Relaxed crystal structures

BaHoFe2O5 (P4/mmm), relaxed in PBE:
{"group": "P4/mmm", "cell": {"a": 3.908, "c": 7.544}, "sites": [["Ba", "1a", 0, 0, 0], ["Ho", "1b", 0, 0, 0.5], ["Fe", "2h", 0.5, 0.5, 0.2681], ["O", "1c", 0.5, 0.5, 0], ["O", "4i", 0, 0.5, 0.3134]]}

Lu2O3 (R-3c), no spin, relaxed in PBE:
{"group": "R-3c", "cell": {"a": 5.673, "c": 15.004}, "sites": [["Lu", "12c", 0, 0, 0.3572], ["O", "18e", 0.295, 0, 0.25]]}
